Relaxed structures from a DFT study of Ti(N(CH3)2) adsorbed on Si-terminated TiSi(210) (axes b < c < a)

They can include metastable forms and reference structures, such as a clean host or a free molecule. Learned potentials proposed many of the starting structures, and made any amorphous part.

A slab (C2H6NSi32Ti33, net moment 0.7 μB), relaxed in rev-vdW-DF2 with the first 36 atoms held:
74
Lattice="10.9641 0 0 -4.5495 8.8918 0 0 0 25" pbc="T T F"
Si -0.157 1.901 6
Si 4.657 3.206 6
Si -2.432 6.347 6
Si 2.382 7.652 6
Ti 2.087 3.151 6.142
Ti 6.984 4.295 6.142
Ti -0.188 7.597 6.142
Ti 4.709 8.741 6.142
Ti 1.447 0.019 6.636
Ti 6.344 1.162 6.636
Ti -0.828 4.465 6.636
Ti 4.069 5.608 6.636
Si 3.774 1.107 6.778
Si 8.588 2.413 6.778
Si 1.499 5.553 6.778
Si 6.313 6.859 6.778
Si 8.401 0.67 8.426
Si 2.251 1.975 8.426
Si 6.126 5.116 8.426
Si -0.024 6.421 8.426
Ti -0.319 1.92 8.568
Ti 4.578 3.064 8.568
Ti -2.594 6.366 8.568
Ti 2.303 7.51 8.568
Ti 7.73 3.234 9.062
Ti 1.663 4.377 9.062
Ti 5.455 7.68 9.062
Ti -0.612 8.823 9.062
Si 6.182 1.181 9.204
Si -0.907 4.322 9.204
Si 3.907 5.627 9.204
Si -3.182 8.768 9.204
Si -0.155 0.744 10.852
Si 3.72 3.885 10.852
Si -2.43 5.19 10.852
Si 1.445 8.331 10.852
Ti 8.24 0.659 11.04
Ti 2.174 1.825 11.048
Ti 5.954 5.171 10.994
Ti -0.107 6.266 11.043
Ti 5.311 1.979 11.514
Ti -0.74 3.136 11.526
Ti 3.052 6.446 11.503
Ti -3.023 7.598 11.502
Si 7.648 3.103 11.552
Si 1.513 4.344 11.627
Si -0.757 8.791 11.633
Si 5.361 7.568 11.707
Si 6.098 3.902 13.179
Ti -0.223 0.665 13.367
Ti 3.554 3.91 13.369
Ti -2.564 5.065 13.366
Ti 1.32 8.379 13.364
Si 1.29 2.728 13.548
Si -0.973 7.176 13.521
Si 3.921 8.354 13.568
Ti 7.837 1.92 13.716
Ti 2.964 0.846 13.778
Ti 0.646 5.264 13.769
Ti 5.642 6.244 14.025
Si -3.203 7.696 14.139
Si 2.921 6.293 14.157
Si 5.296 1.9 14.323
Si -0.99 3.2 14.25
Ti 6.819 3.957 15.463
N 5.838 5.629 16.127
H 3.843 4.993 16.443
H 7.956 5.449 16.481
C 7.03 5.941 16.921
H 7.313 7.006 16.886
C 4.681 5.408 17.015
H 4.349 6.361 17.465
H 4.925 4.715 17.845
H 6.931 5.615 17.972

A slab (C2H6NSi32Ti33, net moment 0.7 μB), relaxed in rev-vdW-DF2 with the first 36 atoms held:
74
Lattice="10.9641 0 0 -4.5495 8.8918 0 0 0 25" pbc="T T F"
Si -0.157 1.901 6
Si 4.657 3.206 6
Si -2.432 6.347 6
Si 2.382 7.652 6
Ti 2.087 3.151 6.142
Ti 6.984 4.295 6.142
Ti -0.188 7.597 6.142
Ti 4.709 8.741 6.142
Ti 1.447 0.019 6.636
Ti 6.344 1.162 6.636
Ti -0.828 4.465 6.636
Ti 4.069 5.608 6.636
Si 3.774 1.107 6.778
Si 8.588 2.413 6.778
Si 1.499 5.553 6.778
Si 6.313 6.859 6.778
Si 8.401 0.67 8.426
Si 2.251 1.975 8.426
Si 6.126 5.116 8.426
Si -0.024 6.421 8.426
Ti -0.319 1.92 8.568
Ti 4.578 3.064 8.568
Ti -2.594 6.366 8.568
Ti 2.303 7.51 8.568
Ti 7.73 3.234 9.062
Ti 1.663 4.377 9.062
Ti 5.455 7.68 9.062
Ti -0.612 8.823 9.062
Si 6.182 1.181 9.204
Si -0.907 4.322 9.204
Si 3.907 5.627 9.204
Si -3.182 8.768 9.204
Si -0.155 0.744 10.852
Si 3.72 3.885 10.852
Si -2.43 5.19 10.852
Si 1.445 8.331 10.852
Ti 8.24 0.659 11.04
Ti 2.174 1.825 11.048
Ti 5.954 5.171 10.994
Ti -0.107 6.266 11.043
Ti 5.311 1.979 11.514
Ti -0.74 3.136 11.526
Ti 3.052 6.446 11.503
Ti -3.023 7.598 11.502
Si 7.648 3.103 11.552
Si 1.513 4.344 11.626
Si -0.757 8.791 11.633
Si 5.361 7.568 11.707
Si 6.098 3.902 13.178
Ti -0.223 0.666 13.367
Ti 3.554 3.909 13.369
Ti -2.564 5.065 13.366
Ti 1.319 8.379 13.364
Si 1.29 2.728 13.548
Si -0.973 7.176 13.521
Si 3.92 8.355 13.568
Ti 7.837 1.92 13.716
Ti 2.964 0.846 13.778
Ti 0.646 5.264 13.769
Ti 5.641 6.244 14.025
Si -3.203 7.697 14.139
Si 2.92 6.293 14.156
Si 5.296 1.9 14.323
Si -0.99 3.2 14.25
Ti 6.815 3.957 15.464
N 5.836 5.63 16.128
H 3.842 4.994 16.445
H 7.953 5.448 16.475
C 7.028 5.938 16.921
H 7.314 7.003 16.891
C 4.676 5.418 17.015
H 4.342 6.375 17.454
H 4.919 4.732 17.852
H 6.931 5.607 17.971

A slab (C2H6NSi32Ti33, net moment 1.1 μB), relaxed in rev-vdW-DF2 with the first 36 atoms held:
74
Lattice="10.9641 0 0 -4.5495 8.8918 0 0 0 25" pbc="T T F"
Si -0.157 1.901 6
Si 4.657 3.206 6
Si -2.432 6.347 6
Si 2.382 7.652 6
Ti 2.087 3.151 6.142
Ti 6.984 4.295 6.142
Ti -0.188 7.597 6.142
Ti 4.709 8.741 6.142
Ti 1.447 0.019 6.636
Ti 6.344 1.162 6.636
Ti -0.828 4.465 6.636
Ti 4.069 5.608 6.636
Si 3.774 1.107 6.778
Si 8.588 2.413 6.778
Si 1.499 5.553 6.778
Si 6.313 6.859 6.778
Si 8.401 0.67 8.426
Si 2.251 1.975 8.426
Si 6.126 5.116 8.426
Si -0.024 6.421 8.426
Ti -0.319 1.92 8.568
Ti 4.578 3.064 8.568
Ti -2.594 6.366 8.568
Ti 2.303 7.51 8.568
Ti 7.73 3.234 9.062
Ti 1.663 4.377 9.062
Ti 5.455 7.68 9.062
Ti -0.612 8.823 9.062
Si 6.182 1.181 9.204
Si -0.907 4.322 9.204
Si 3.907 5.627 9.204
Si -3.182 8.768 9.204
Si -0.155 0.744 10.852
Si 3.72 3.885 10.852
Si -2.43 5.19 10.852
Si 1.445 8.331 10.852
Ti 8.233 0.691 11.043
Ti 5.955 5.143 11.031
Ti -0.108 6.265 11.034
Ti 2.166 1.832 11.058
Ti 5.313 1.997 11.51
Ti -0.745 3.144 11.529
Ti 3.057 6.452 11.518
Ti -3.008 7.594 11.545
Si 7.617 3.117 11.614
Si 5.364 7.584 11.636
Si -0.75 8.807 11.617
Si 1.513 4.368 11.673
Ti -2.511 5.058 13.262
Ti 1.337 8.362 13.343
Ti -0.178 0.616 13.379
Ti 3.604 3.906 13.357
Si -0.943 7.145 13.438
Si 1.324 2.73 13.54
Si 6.162 3.907 13.497
Si 3.931 8.382 13.529
Ti 2.95 0.815 13.772
Ti 7.869 1.924 13.784
Ti 5.627 6.348 13.779
Ti 0.709 5.299 13.995
Si 5.243 1.827 14.202
Si -0.947 3.193 14.237
Si 3.045 6.291 14.186
Si -3.143 7.585 14.313
Ti -1.6 5.508 15.52
N 0.371 5.578 16.12
H 0.023 7.68 16.239
H 0.835 3.541 16.521
C 0.566 6.883 16.775
H 1.636 7.17 16.772
C 0.972 4.534 16.968
H 2.057 4.714 17.085
H 0.222 6.856 17.828
H 0.52 4.534 17.98

A slab (C2H6NSi32Ti33, net moment 1.1 μB), relaxed in rev-vdW-DF2 with the first 36 atoms held:
74
Lattice="10.9641 0 0 -4.5495 8.8918 0 0 0 25" pbc="T T F"
Si -0.157 1.901 6
Si 4.657 3.206 6
Si -2.432 6.347 6
Si 2.382 7.652 6
Ti 2.087 3.151 6.142
Ti 6.984 4.295 6.142
Ti -0.188 7.597 6.142
Ti 4.709 8.741 6.142
Ti 1.447 0.019 6.636
Ti 6.344 1.162 6.636
Ti -0.828 4.465 6.636
Ti 4.069 5.608 6.636
Si 3.774 1.107 6.778
Si 8.588 2.413 6.778
Si 1.499 5.553 6.778
Si 6.313 6.859 6.778
Si 8.401 0.67 8.426
Si 2.251 1.975 8.426
Si 6.126 5.116 8.426
Si -0.024 6.421 8.426
Ti -0.319 1.92 8.568
Ti 4.578 3.064 8.568
Ti -2.594 6.366 8.568
Ti 2.303 7.51 8.568
Ti 7.73 3.234 9.062
Ti 1.663 4.377 9.062
Ti 5.455 7.68 9.062
Ti -0.612 8.823 9.062
Si 6.182 1.181 9.204
Si -0.907 4.322 9.204
Si 3.907 5.627 9.204
Si -3.182 8.768 9.204
Si -0.155 0.744 10.852
Si 3.72 3.885 10.852
Si -2.43 5.19 10.852
Si 1.445 8.331 10.852
Ti 8.233 0.69 11.043
Ti 5.955 5.143 11.031
Ti -0.108 6.265 11.034
Ti 2.166 1.832 11.058
Ti 5.313 1.997 11.51
Ti -0.745 3.144 11.528
Ti 3.057 6.451 11.518
Ti -3.008 7.594 11.545
Si 7.617 3.117 11.614
Si 5.364 7.584 11.636
Si -0.75 8.807 11.618
Si 1.513 4.368 11.673
Ti -2.511 5.058 13.262
Ti 1.337 8.362 13.343
Ti -0.178 0.616 13.379
Ti 3.604 3.906 13.357
Si -0.942 7.145 13.439
Si 1.324 2.73 13.54
Si 6.161 3.907 13.497
Si 3.931 8.382 13.529
Ti 2.95 0.814 13.773
Ti 7.869 1.924 13.784
Ti 5.627 6.348 13.778
Ti 0.709 5.299 13.995
Si 5.243 1.827 14.202
Si -0.947 3.194 14.236
Si 3.045 6.291 14.186
Si -3.143 7.585 14.313
Ti -1.601 5.509 15.52
N 0.371 5.578 16.12
H 0.066 7.686 16.229
H 0.807 3.535 16.526
C 0.583 6.88 16.775
H 1.658 7.144 16.79
C 0.959 4.527 16.97
H 2.047 4.692 17.085
H 0.221 6.863 17.823
H 0.509 4.536 17.983

A slab (C2H6NSi32Ti33), relaxed in rev-vdW-DF2 with the first 36 atoms held:
74
Lattice="10.9641 0 0 -4.5495 8.8918 0 0 0 25" pbc="T T F"
Si -0.157 1.901 6
Si 4.657 3.206 6
Si -2.432 6.347 6
Si 2.382 7.652 6
Ti 2.087 3.151 6.142
Ti 6.984 4.295 6.142
Ti -0.188 7.597 6.142
Ti 4.709 8.741 6.142
Ti 1.447 0.019 6.636
Ti 6.344 1.162 6.636
Ti -0.828 4.465 6.636
Ti 4.069 5.608 6.636
Si 3.774 1.107 6.778
Si 8.588 2.413 6.778
Si 1.499 5.553 6.778
Si 6.313 6.859 6.778
Si 8.401 0.67 8.426
Si 2.251 1.975 8.426
Si 6.126 5.116 8.426
Si -0.024 6.421 8.426
Ti -0.319 1.92 8.568
Ti 4.578 3.064 8.568
Ti -2.594 6.366 8.568
Ti 2.303 7.51 8.568
Ti 7.73 3.234 9.062
Ti 1.663 4.377 9.062
Ti 5.455 7.68 9.062
Ti -0.612 8.823 9.062
Si 6.182 1.181 9.204
Si -0.907 4.322 9.204
Si 3.907 5.627 9.204
Si -3.182 8.768 9.204
Si -0.155 0.744 10.852
Si 3.72 3.885 10.852
Si -2.43 5.19 10.852
Si 1.445 8.331 10.852
Ti 8.237 0.658 11.011
Ti 2.174 1.819 11.038
Ti 5.96 5.168 10.984
Ti -0.103 6.266 11.043
Ti 5.314 1.978 11.496
Ti -0.726 3.137 11.504
Ti 3.043 6.458 11.513
Ti -3.031 7.589 11.514
Si 7.668 3.075 11.614
Si 1.524 4.356 11.615
Si -0.766 8.779 11.628
Si 5.35 7.582 11.661
Si 6.095 3.909 13.168
Ti -0.196 0.648 13.361
Ti 3.573 3.952 13.385
Ti -2.576 5.048 13.398
Ti 1.294 8.379 13.363
Si 1.328 2.734 13.501
Si -0.989 7.154 13.529
Si 3.899 8.413 13.539
Ti 2.903 0.797 13.765
Ti 0.685 5.282 13.761
Ti 5.6 6.296 13.793
Ti 7.833 2.021 13.973
Si 5.175 1.891 14.212
Si -0.887 3.215 14.151
Si 2.965 6.322 14.211
Si -3.232 7.632 14.203
Ti 6.45 3.795 15.529
N 7.643 2.297 16.174
H 6.705 0.413 16.345
H 8.236 4.315 16.593
C 7.388 1.056 16.916
H -1.486 3.151 16.91
C 8.379 3.26 16.983
H 8.328 0.5 17.079
H 6.933 1.264 17.904
H 8.068 3.23 18.045
